Relaxed surfaces of CsK3Mg4F12 (Cmcm)

Miller indices refer to the conventional cell with roughly a = 4.0 Å, b = 67.4 Å, c = 4.0 Å. A slab's termination, or an adsorbate's site, needn't be the most stable one. Unless it was free, the lattice is the bulk crystal's, which may come from another functional.

A (010) slab (2 Cs, 24 F, 6 K and 8 Mg atoms), relaxed in r2SCAN:
40
Lattice="3.9885 0 0 0 4.0241 0 0 0 47.0406" pbc="T T F"
Cs 0 3.018 8.189
F 1.994 1.006 8.519
F 0 1.006 10.516
Mg 1.994 1.006 10.512
F 1.994 3.018 10.516
F 1.994 1.006 12.495
K 0 3.018 12.495
F 0 1.006 14.478
Mg 1.994 1.006 14.478
F 1.994 3.018 14.479
F 1.994 1.006 16.461
K 0 3.018 16.464
F 0 1.006 18.441
Mg 1.994 1.006 18.442
F 1.994 3.018 18.453
F 1.994 1.006 20.425
K 0 3.018 20.45
F 0 1.006 22.265
Mg 1.994 1.006 22.391
F 1.994 3.018 22.617
F 1.994 1.006 24.423
Mg 1.994 3.018 24.65
F 0 3.018 24.775
K 0 1.006 26.591
F 1.994 3.018 26.616
F 1.994 1.006 28.588
F 0 3.018 28.6
Mg 1.994 3.018 28.598
K 0 1.006 30.577
F 1.994 3.018 30.58
F 1.994 1.006 32.562
F 0 3.018 32.562
Mg 1.994 3.018 32.563
K 0 1.006 34.546
F 1.994 3.018 34.545
F 1.994 1.006 36.525
F 0 3.018 36.524
Mg 1.994 3.018 36.528
F 1.994 3.018 38.521
Cs 0 1.006 38.852

A (001) slab (6 Cs, 72 F, 18 K and 24 Mg atoms), relaxed in r2SCAN:
120
Lattice="3.9885 0 0 -1.9943 33.6623 0 0 0 26.4404" pbc="T T F"
Cs 1.994 15.078 7.749
F 0 12.928 7.997
F 1.994 18.868 8.048
F 0 32.416 8.005
F 0 4.974 8.128
F 0 9.015 8.1
F 0 0.788 8.239
K 1.994 2.928 8.227
K 1.994 6.986 8.188
K 1.994 10.95 8.165
F 0 20.808 8.308
F 1.994 22.716 8.281
F 1.994 26.597 8.318
F 0 28.557 8.333
F 1.994 30.51 8.339
Mg 1.994 32.471 8.258
Mg 1.994 20.764 8.376
F 0 24.66 8.389
Mg 1.994 28.546 8.448
Mg 1.994 24.645 8.471
F 0 15.059 9.835
Mg 0 13.044 10.003
F 1.994 13.037 9.999
Cs 0 18.354 10.022
Mg 0 5.025 10.092
F 1.994 5.027 10.116
F 0 7.027 10.092
Mg 0 9.031 10.069
F 1.994 9.03 10.086
F 0 11.043 10.078
Mg 0 1.059 10.194
F 1.994 1.187 10.219
F 0 3.029 10.15
K 0 30.573 10.25
F 1.994 32.671 10.242
F 1.994 20.687 10.35
K 0 22.625 10.336
F 1.994 24.611 10.418
K 0 26.583 10.35
F 1.994 28.552 10.385
F 0 13.111 12.027
F 0 5.048 12.09
K 1.994 7.055 12.088
F 0 9.055 12.055
K 1.994 11.084 12.082
Cs 1.994 15.382 12.06
F 0 0.872 12.197
K 1.994 3.057 12.155
F 0 32.387 12.244
F 1.994 18.585 12.282
F 1.994 30.549 12.313
Mg 1.994 32.506 12.256
F 0 20.61 12.379
Mg 1.994 20.58 12.356
F 1.994 22.589 12.408
F 0 24.589 12.393
Mg 1.994 24.585 12.404
F 1.994 26.582 12.387
F 0 28.568 12.354
Mg 1.994 28.567 12.368
Mg 0 9.077 14.036
F 1.994 9.073 14.048
F 0 11.073 14.032
F 0 3.113 14.127
Mg 0 5.096 14.073
F 1.994 5.095 14.087
F 0 7.081 14.053
Mg 0 13.082 14.084
F 1.994 13.053 14.062
Mg 0 1.156 14.184
F 1.994 1.275 14.197
F 0 15.078 14.159
F 1.994 32.791 14.243
K 0 30.605 14.285
Cs 0 18.28 14.381
F 1.994 20.551 14.413
K 0 22.578 14.359
F 1.994 24.608 14.385
K 0 26.607 14.352
F 1.994 28.615 14.35
F 0 9.052 16.022
F 0 5.111 16.055
K 1.994 7.079 16.09
K 1.994 11.037 16.104
F 0 12.975 16.091
F 0 0.991 16.199
K 1.994 3.089 16.191
F 0 32.476 16.221
Mg 1.994 32.603 16.247
F 1.994 26.635 16.348
F 0 28.636 16.325
Mg 1.994 28.638 16.349
F 1.994 30.633 16.29
Cs 1.994 15.308 16.418
F 0 20.625 16.441
Mg 1.994 20.618 16.437
F 1.994 22.62 16.362
F 0 24.632 16.355
Mg 1.994 24.631 16.371
F 1.994 18.604 16.606
Mg 0 5.117 17.993
Mg 0 9.018 17.969
F 0 3.152 18.101
F 1.994 5.105 18.107
F 0 7.065 18.122
F 1.994 9.003 18.052
Mg 0 12.899 18.064
F 1.994 12.855 18.132
Mg 0 1.191 18.182
F 0 10.946 18.16
K 0 30.734 18.213
F 1.994 32.874 18.202
K 0 22.713 18.275
F 1.994 24.648 18.341
K 0 26.677 18.252
F 1.994 28.688 18.313
F 1.994 1.246 18.435
F 0 14.794 18.392
F 1.994 20.735 18.443
Cs 0 18.584 18.692

A (110) slab (6 Cs, 72 F, 18 K and 24 Mg atoms), relaxed in r2SCAN:
120
Lattice="4.0241 0 0 0 33.7214 0 0 0 28.1763" pbc="T T F"
F 1.006 1.432 8.219
K 3.018 3.103 8.152
F 1.006 5.174 8.302
K 3.018 7.123 8.481
F 1.006 9.175 8.525
Cs 3.018 15.21 8.559
K 3.018 11.076 8.713
F 1.006 13.061 8.671
F 3.018 18.996 9.047
F 1.006 20.913 9.431
Mg 3.018 20.864 9.487
F 3.018 22.819 9.499
F 1.006 24.755 9.749
Mg 3.018 24.727 9.821
F 3.018 26.692 9.801
F 1.006 28.652 9.983
F 3.018 30.596 9.97
F 3.018 0.732 10.12
Mg 1.006 1.096 10.079
Mg 3.018 28.623 10.051
F 1.006 32.736 10.089
Mg 1.006 5.06 10.248
F 1.006 3.069 10.287
F 3.018 5.056 10.285
Mg 3.018 32.485 10.332
F 1.006 7.061 10.384
Mg 1.006 9.054 10.484
F 3.018 9.054 10.507
F 1.006 11.055 10.632
F 1.006 15.069 10.635
F 3.018 13.044 10.672
Mg 1.006 13.051 10.675
Cs 1.006 18.359 10.975
F 3.018 20.667 11.448
K 1.006 22.589 11.555
F 3.018 24.563 11.757
K 1.006 26.527 11.824
F 3.018 28.536 11.99
F 1.006 1.055 12.061
K 3.018 2.985 12.139
K 1.006 30.447 12.075
F 1.006 5 12.249
F 3.018 32.241 12.206
K 3.018 6.961 12.357
F 1.006 8.94 12.469
K 3.018 10.964 12.619
F 1.006 12.991 12.696
Cs 3.018 15.246 12.867
F 3.018 18.439 13.237
Mg 3.018 20.422 13.439
F 1.006 20.452 13.46
F 3.018 22.423 13.617
F 1.006 24.421 13.721
Mg 3.018 24.41 13.735
F 3.018 26.406 13.822
F 1.006 28.405 13.943
Mg 1.006 0.904 13.998
Mg 3.018 28.377 13.973
F 3.018 0.664 14.07
F 1.006 2.878 14.08
F 3.018 30.372 14.096
F 1.006 32.585 14.106
F 3.018 4.845 14.233
Mg 1.006 4.873 14.203
Mg 3.018 32.345 14.179
F 1.006 6.843 14.354
Mg 1.006 8.84 14.441
F 3.018 8.829 14.455
F 1.006 10.827 14.559
Mg 1.006 12.827 14.738
F 3.018 12.797 14.717
F 1.006 14.81 14.94
Cs 1.006 18.003 15.309
F 3.018 20.259 15.48
K 1.006 22.285 15.558
F 3.018 24.31 15.707
K 1.006 26.289 15.82
F 3.018 28.249 15.927
F 1.006 1.009 15.97
K 1.006 30.265 16.037
K 3.018 2.803 16.101
F 3.018 32.195 16.115
F 1.006 4.714 16.186
K 3.018 6.722 16.352
F 1.006 8.686 16.419
K 3.018 10.661 16.621
F 1.006 12.583 16.729
Cs 3.018 14.89 17.202
F 3.018 18.181 17.541
F 1.006 20.205 17.504
Mg 3.018 20.199 17.501
F 3.018 22.195 17.544
F 1.006 24.196 17.669
Mg 3.018 24.196 17.692
Mg 1.006 0.765 17.844
F 3.018 26.188 17.792
F 1.006 28.194 17.891
Mg 3.018 28.19 17.928
F 3.018 30.181 17.889
F 3.018 0.513 18.087
Mg 1.006 4.627 18.125
Mg 3.018 32.154 18.097
F 1.006 32.517 18.057
F 1.006 2.654 18.206
F 3.018 4.597 18.194
F 1.006 6.558 18.375
Mg 1.006 8.523 18.355
F 3.018 8.495 18.427
F 1.006 10.431 18.678
F 3.018 12.337 18.745
Mg 1.006 12.386 18.69
F 1.006 14.254 19.129
F 3.018 20.188 19.505
K 1.006 22.173 19.463
Cs 1.006 18.04 19.617
F 3.018 24.074 19.651
K 1.006 26.127 19.695
F 3.018 28.076 19.874
K 1.006 30.147 20.024
F 3.018 31.818 19.958

A (130) slab (6 Cs, 72 F, 18 K and 24 Mg atoms), relaxed in r2SCAN:
120
Lattice="4.0241 0 0 0 35.1081 0 0 0 32.5562" pbc="T T F"
F 3.018 21.535 7.606
F 1.006 23.248 8.498
Mg 3.018 23.188 8.502
F 3.018 25.055 9.026
Cs 1.006 20.315 9.101
F 1.006 26.819 9.821
Mg 3.018 26.774 9.857
F 3.018 22.461 10.345
F 3.018 28.656 10.353
K 1.006 24.251 10.94
F 1.006 2.041 11.044
Mg 3.018 30.427 11.115
F 1.006 30.472 11.073
K 3.018 3.662 11.414
F 3.018 19.808 11.451
F 3.018 32.335 11.551
F 3.018 26.078 11.682
F 1.006 5.621 12.123
Mg 3.018 21.655 12.146
F 1.006 21.663 12.236
F 1.006 34.341 12.231
K 1.006 27.938 12.264
Mg 3.018 34.04 12.41
F 3.018 0.885 12.706
Mg 1.006 1.229 12.751
K 3.018 7.423 12.814
F 3.018 23.503 12.914
F 3.018 29.81 12.962
Cs 1.006 18.868 13.238
F 1.006 9.41 13.423
F 1.006 3.064 13.474
F 1.006 25.395 13.536
Mg 3.018 25.384 13.535
K 1.006 31.616 13.547
Mg 1.006 4.979 13.969
F 3.018 4.97 14
K 3.018 11.133 14.114
F 3.018 20.886 14.098
F 3.018 33.299 14.149
F 3.018 27.268 14.166
F 1.006 6.868 14.63
F 1.006 13.072 14.6
F 1.006 0.648 14.651
K 1.006 22.858 14.703
Mg 3.018 29.118 14.828
F 1.006 29.151 14.811
Cs 3.018 15.073 14.974
K 3.018 2.476 15.237
Mg 1.006 8.744 15.275
F 3.018 8.749 15.292
F 3.018 24.746 15.412
F 3.018 18.29 15.538
F 3.018 30.992 15.478
F 1.006 4.381 15.877
F 1.006 10.641 15.959
F 1.006 20.274 16.026
Mg 3.018 20.298 16.007
K 1.006 26.619 16.042
Mg 3.018 32.859 16.079
F 1.006 33.1 16.06
K 3.018 6.224 16.514
Mg 1.006 12.545 16.549
F 3.018 12.569 16.53
F 3.018 34.85 16.496
Mg 1.006 35.092 16.478
F 3.018 22.201 16.597
F 3.018 28.462 16.679
F 1.006 14.553 17.018
F 1.006 1.851 17.078
F 1.006 8.097 17.144
F 1.006 24.094 17.264
Mg 3.018 24.098 17.281
K 1.006 30.367 17.319
Cs 1.006 17.77 17.582
Mg 1.006 3.725 17.728
F 3.018 3.692 17.746
K 3.018 9.985 17.854
F 3.018 25.974 17.926
F 3.018 32.195 17.905
F 3.018 19.771 17.956
F 1.006 5.575 18.391
K 1.006 21.709 18.442
F 1.006 34.652 18.407
F 1.006 11.956 18.458
F 1.006 27.872 18.556
Mg 3.018 27.863 18.588
K 3.018 1.226 19.009
F 3.018 7.448 19.02
Mg 1.006 7.459 19.021
F 3.018 23.433 19.133
F 3.018 29.779 19.083
Cs 3.018 13.974 19.319
F 1.006 3.032 19.594
F 1.006 9.34 19.642
K 1.006 25.419 19.742
Mg 3.018 31.614 19.805
F 1.006 31.957 19.85
Mg 1.006 33.91 20.146
K 3.018 4.905 20.293
F 3.018 11.18 20.32
F 3.018 33.61 20.326
Mg 1.006 11.187 20.411
F 3.018 27.222 20.433
F 1.006 6.764 20.874
F 1.006 0.507 21.006
F 1.006 13.034 21.105
K 1.006 29.181 21.143
Mg 1.006 2.416 21.441
F 3.018 2.371 21.483
F 3.018 30.801 21.512
K 3.018 8.592 21.617
F 1.006 4.186 22.204
F 1.006 10.382 22.211
F 3.018 6.023 22.735
Mg 1.006 6.069 22.699
F 1.006 7.788 23.53
Cs 3.018 12.528 23.455
F 3.018 9.594 24.058
Mg 1.006 9.654 24.054
F 1.006 11.308 24.95

A (021) slab (6 Cs, 72 F, 18 K and 24 Mg atoms), relaxed in r2SCAN:
120
Lattice="3.9885 0 0 -1.9943 33.902 0 0 0 29.9332" pbc="T T F"
F 0 14.281 7.831
F 1.994 12.431 8.386
Mg 0 12.479 8.401
F 0 10.552 8.565
Mg 0 8.69 9.029
F 1.994 8.664 8.971
F 0 6.746 9.137
F 1.994 4.818 9.431
Mg 0 4.846 9.533
F 1.994 0.96 9.623
Cs 1.994 15.134 9.572
F 0 2.892 9.692
Mg 0 0.947 9.879
F 1.994 32.889 10.144
F 0 12.887 10.349
K 0 30.804 10.418
K 1.994 10.958 10.605
F 1.994 28.76 10.61
K 0 26.798 10.943
F 0 9.017 10.953
F 1.994 24.766 11.145
K 1.994 7.051 11.153
F 0 5.117 11.454
K 0 22.903 11.467
K 1.994 3.101 11.594
Cs 0 18.826 11.571
F 1.994 20.921 11.567
F 0 1.037 11.875
F 0 15.31 11.943
Mg 1.994 32.91 12.118
F 0 32.793 12.16
Mg 0 13.315 12.291
F 1.994 13.296 12.345
F 1.994 30.961 12.348
F 0 11.32 12.647
F 0 28.984 12.586
Mg 1.994 28.986 12.564
F 1.994 27.007 12.84
Mg 0 9.332 12.907
F 1.994 9.332 12.903
F 0 25.029 13.111
Mg 1.994 25.03 13.099
F 0 7.353 13.167
Mg 0 5.386 13.417
F 1.994 5.384 13.406
F 1.994 23.04 13.391
F 0 3.421 13.64
F 1.994 19.033 13.644
F 0 21.052 13.565
Mg 1.994 21.059 13.581
Mg 0 1.481 13.849
F 1.994 1.592 13.82
Cs 1.994 15.838 14
F 1.994 33.372 14.077
F 0 13.626 14.34
K 0 31.217 14.337
K 1.994 11.586 14.549
F 1.994 29.239 14.546
K 0 27.262 14.823
F 0 9.581 14.87
K 1.994 7.595 15.11
F 1.994 25.276 15.064
F 0 5.618 15.388
K 0 23.271 15.384
K 1.994 3.64 15.596
F 1.994 21.231 15.593
F 0 1.485 15.857
Cs 0 19.019 15.933
F 0 33.265 16.114
Mg 1.994 33.376 16.084
F 0 15.825 16.289
F 1.994 31.436 16.293
Mg 0 13.798 16.352
F 1.994 13.805 16.368
F 0 11.818 16.543
F 0 29.473 16.527
Mg 1.994 29.471 16.516
Mg 0 9.827 16.834
F 1.994 9.829 16.822
F 1.994 27.505 16.766
F 0 25.526 17.031
Mg 1.994 25.526 17.027
F 0 7.85 17.093
F 1.994 5.873 17.347
F 1.994 23.537 17.286
Mg 0 5.871 17.37
F 0 3.896 17.585
Mg 1.994 21.542 17.642
F 0 21.562 17.588
Mg 0 1.947 17.815
F 1.994 2.065 17.773
F 1.994 19.547 17.991
F 1.994 33.82 18.059
K 0 31.757 18.339
F 0 13.936 18.366
Cs 1.994 16.031 18.362
K 1.994 11.955 18.466
F 1.994 29.741 18.479
F 0 10.092 18.788
K 0 27.806 18.78
K 1.994 8.059 18.99
F 1.994 25.84 18.98
F 0 6.098 19.323
K 0 23.9 19.328
K 1.994 4.053 19.515
F 1.994 21.971 19.584
F 0 1.968 19.79
Mg 0 0.009 20.054
F 1.994 31.965 20.241
F 0 33.898 20.31
Cs 0 19.723 20.361
Mg 1.994 30.012 20.4
F 0 30.04 20.502
F 1.994 28.111 20.796
Mg 1.994 26.168 20.905
F 0 26.193 20.962
F 1.994 24.305 21.368
F 0 22.427 21.547
Mg 1.994 22.378 21.533
F 1.994 20.576 22.102

A (130) slab (6 Cs, 72 F, 18 K and 24 Mg atoms), relaxed in r2SCAN:
120
Lattice="4.0241 0 0 0 34.1899 0 0 0 29.488" pbc="T T F"
F 3.018 19.981 7.789
Mg 3.018 21.739 8.471
F 1.006 21.788 8.463
F 3.018 23.651 8.747
F 1.006 1.757 9.142
K 3.018 3.414 9.292
F 1.006 25.508 9.29
Mg 3.018 25.473 9.338
Cs 1.006 19.022 9.462
F 3.018 27.406 9.581
F 1.006 5.444 9.738
F 1.006 29.307 10.042
Mg 3.018 29.27 10.095
K 3.018 7.332 10.179
F 3.018 31.223 10.279
F 3.018 21.213 10.386
F 1.006 9.362 10.518
F 1.006 33.31 10.684
K 1.006 23.107 10.767
F 3.018 0.819 10.94
Mg 1.006 1.173 10.941
Mg 3.018 33.034 10.899
K 3.018 11.178 10.952
F 1.006 13.148 11.179
F 3.018 25.018 11.233
Cs 3.018 15.224 11.306
F 1.006 3.089 11.417
K 1.006 26.954 11.567
Mg 1.006 5.057 11.652
F 3.018 5.051 11.686
F 3.018 18.69 11.817
F 3.018 28.904 12.005
F 1.006 7.015 12.063
F 1.006 20.674 12.343
Mg 3.018 20.654 12.293
K 1.006 30.781 12.348
Mg 1.006 8.963 12.443
F 3.018 8.966 12.461
F 3.018 32.53 12.721
F 3.018 22.618 12.778
F 1.006 0.853 12.901
F 1.006 10.924 12.868
K 3.018 2.746 13.239
Mg 1.006 12.882 13.175
F 3.018 12.889 13.162
F 1.006 24.586 13.155
Mg 3.018 24.579 13.161
F 1.006 14.894 13.365
F 3.018 26.54 13.529
F 1.006 4.723 13.624
Cs 1.006 18.041 13.844
F 1.006 28.498 13.921
Mg 3.018 28.469 13.945
K 3.018 6.639 14.007
F 3.018 20.212 14.315
F 3.018 30.419 14.34
F 1.006 8.585 14.389
F 1.006 32.596 14.642
K 1.006 22.23 14.657
Mg 3.018 32.355 14.69
F 3.018 0.198 14.847
Mg 1.006 0.439 14.798
K 3.018 10.564 14.831
F 1.006 2.374 15.148
F 3.018 24.209 15.099
F 1.006 12.582 15.173
Mg 1.006 4.325 15.543
K 1.006 26.155 15.481
F 3.018 4.296 15.567
Cs 3.018 14.753 15.644
F 3.018 28.071 15.864
F 1.006 6.254 15.959
F 3.018 17.9 16.123
K 1.006 30.048 16.249
Mg 1.006 8.215 16.327
F 3.018 8.208 16.333
F 1.006 19.905 16.326
Mg 3.018 19.912 16.313
F 3.018 21.87 16.62
F 3.018 31.941 16.587
F 1.006 10.176 16.71
F 1.006 0.263 16.767
F 1.006 23.828 17.027
Mg 3.018 23.831 17.045
K 3.018 2.013 17.14
F 3.018 12.12 17.145
Mg 1.006 12.14 17.195
F 3.018 25.779 17.425
F 1.006 3.89 17.483
F 1.006 14.104 17.671
F 1.006 27.743 17.802
Mg 3.018 27.737 17.836
K 3.018 5.84 17.921
F 3.018 29.705 18.071
Cs 1.006 17.57 18.182
F 1.006 7.776 18.255
F 3.018 19.646 18.309
K 1.006 21.616 18.536
Mg 3.018 31.621 18.547
F 1.006 31.975 18.548
Mg 1.006 33.95 18.589
K 3.018 9.687 18.721
F 3.018 33.674 18.804
F 3.018 23.432 18.97
F 1.006 11.581 19.102
F 1.006 1.571 19.209
K 1.006 25.462 19.309
Mg 1.006 3.524 19.393
F 3.018 3.487 19.446
F 3.018 27.35 19.75
F 1.006 5.388 19.907
Cs 3.018 13.772 20.026
Mg 1.006 7.321 20.15
F 3.018 7.286 20.198
K 1.006 29.38 20.196
F 3.018 31.037 20.346
F 1.006 9.143 20.741
F 3.018 11.006 21.025
Mg 1.006 11.055 21.017
F 1.006 12.813 21.699
